Tetragonal CaPd3B from first principles

CaPd3B was modelled from CaPt3B (P4mm; itself a constructed crystal) by replacing Pt by Pd.

The geometry is from r2SCAN (our DFT code, 500 eV cutoff) under symmetry constraints. Values from the hybrid HSE06 (our DFT code), PBEsol (our DFT code) and the machine-learned potential SevenNet-l3i5 follow a separate relaxation.

Computing times, on virtual CPUs of a shared Intel Xeon server
Method | k-points | One run
r2SCAN (our DFT code) | 9×9×8 | 3.9 min on 1 CPU
PBEsol (our DFT code) | 9×9×8 | 2 min on 1 CPU
r2SCAN+rVV10 (VASP) | 9×9×8 | not given
HSEsol (our DFT code) | 7×7×7 | 3.6 min on 2 CPUs
HSE06 (our DFT code) | 7×7×7 | 3.6 min on 2 CPUs
SevenNet-l3i5 | n/a | under 1 s on 1 CPU
One run is the wall time to compute the 5-atom cell from scratch, at fixed geometry with those k-points, plus any analysis of its bands, orbitals and charges, which differs between methods.

HSE06 tends to make a metal's bands too wide and its moments too large, so a GGA is often nearer to measurement. The density of states is a broadened average over interpolated bands, and can be 20% or more from the value at the Fermi level itself.

Property | r2SCAN | HSE06 | PBEsol | SevenNet-l3i5
Formation energy (eV/atom) | −0.582 | −0.660 | −0.559 | −0.584
Volume per atom (Å³) | 15.57 | 15.62 | 15.22 | 15.91
Bulk modulus (GPa) | n/a | 127 | 141 | n/a
Density of states at E_F (states/eV per atom) | 0.34 | 0.36 | 0.38 | n/a
Shear modulus (GPa) | n/a | 23 | 27 | n/a
Highest phonon at Γ (cm⁻¹) | 524 | 481 | 532 | 517

It has no band gap in r2SCAN, and the states at the Fermi level are mainly Pd d, B p and Pd s. It has none in HSEsol or HSE06 either.

At 0 K, r2SCAN finds no imaginary vibration at the zone centre, though SevenNet-l3i5 finds almost no stiffness against one strain.

The crystal is tetragonal, P4mm (No. 99), with a = 4.027 Å, c = 4.800 Å. Its sites are B 1b (1/2, 1/2, 0.682); Ca 1a (0, 0, 0.006); Pd 1b (1/2, 1/2, 0.111), 2c (0, 1/2, 0.518).